Relaxed surfaces of GeSb4Te4 (P-3m1)

Miller indices refer to the conventional cell with roughly a = 4.3 Å, c = 17.4 Å. A slab's termination, or an adsorbate's site, needn't be the most stable one. Unless it was free, the lattice is the bulk crystal's, which may come from another functional.

A (0001) slab (GeSb4Te4), relaxed in r2SCAN+rVV10 with the first 3 atoms held:
9
Lattice="4.2778 0 0 -2.1389 3.7047 0 0 0 29.16" pbc="T T F"
Sb 2.139 1.235 13.008
Te 0 2.47 14.998
Ge 0 0 16.663
Sb 2.139 1.235 7.129
Sb 0 2.47 8.671
Te 0 0 11.304
Te 2.139 1.235 18.336
Sb 0 2.47 20.338
Te 0 0 22.021
